Relaxed crystal structures

Cu2BeO4 (Fd-3m), relaxed in r2SCAN+U:
{"group": "Fd-3m", "origin": 2, "cell": {"a": 7.865}, "sites": [["Be", "8a", 0.125, 0.125, 0.125], ["Cu", "16d", 0.5, 0.5, 0.5], ["O", "32e", 0.2494, 0.2494, 0.2494]]}

Cu2MgO4 (Imma), relaxed in r2SCAN+U:
{"group": "Imma", "cell": {"a": 5.856, "b": 5.901, "c": 8.063}, "sites": [["Mg", "4a", 0, 0, 0], ["Cu", "4b", 0, 0, 0.5], ["Cu", "4d", 0.25, 0.25, 0.75], ["O", "8h", 0, 0.9727, 0.2547], ["O", "8i", 0.2585, 0.25, -0.0068]]}

Cu2NiSiO6 (R3), relaxed in r2SCAN+U:
{"group": "R3", "cell": {"a": 4.868, "c": 13.212}, "sites": [["Cu", "3a", 0, 0, 0.348], ["Cu", "3a", 0, 0, 0.6416], ["Si", "3a", 0, 0, 0.1464], ["Ni", "3a", 0, 0, 0.841], ["O", "9b", 0.2848, 0.9937, 0.239], ["O", "9b", 0.6592, 0.9652, 0.7491]]}

CuAlO3 (Fddd), relaxed in r2SCAN+U:
{"group": "Fddd", "origin": 2, "cell": {"a": 5.587, "b": 8.003, "c": 17.092}, "sites": [["Cu", "16g", 0.125, 0.125, 0.7111], ["Al", "16g", 0.125, 0.125, 0.8812], ["O", "16e", 0.86, 0.125, 0.125], ["O", "32h", 0.6392, 0.3664, 0.0517]]}

Li3Cu3Ni2O8 (R-3m), relaxed in r2SCAN+U:
{"group": "R-3m", "cell": {"a": 5.824, "c": 14.322}, "sites": [["Ni", "3a", 0, 0, 0], ["Ni", "3b", 0, 0, 0.5], ["Cu", "9e", 0.5, 0, 0], ["Li", "9d", 0.5, 0, 0.5], ["O", "6c", 0, 0, 0.2565], ["O", "18h", 0.172, 0.828, 0.078]]}

Cu2NiHfO6 (R3), relaxed in r2SCAN+U:
{"group": "R3", "cell": {"a": 5.072, "c": 13.87}, "sites": [["Cu", "3a", 0, 0, 0.35], ["Cu", "3a", 0, 0, 0.6569], ["Hf", "3a", 0, 0, 0.1475], ["Ni", "3a", 0, 0, 0.8562], ["O", "9b", 0.3041, -0.0038, 0.257], ["O", "9b", 0.7064, 1.0157, 0.7538]]}
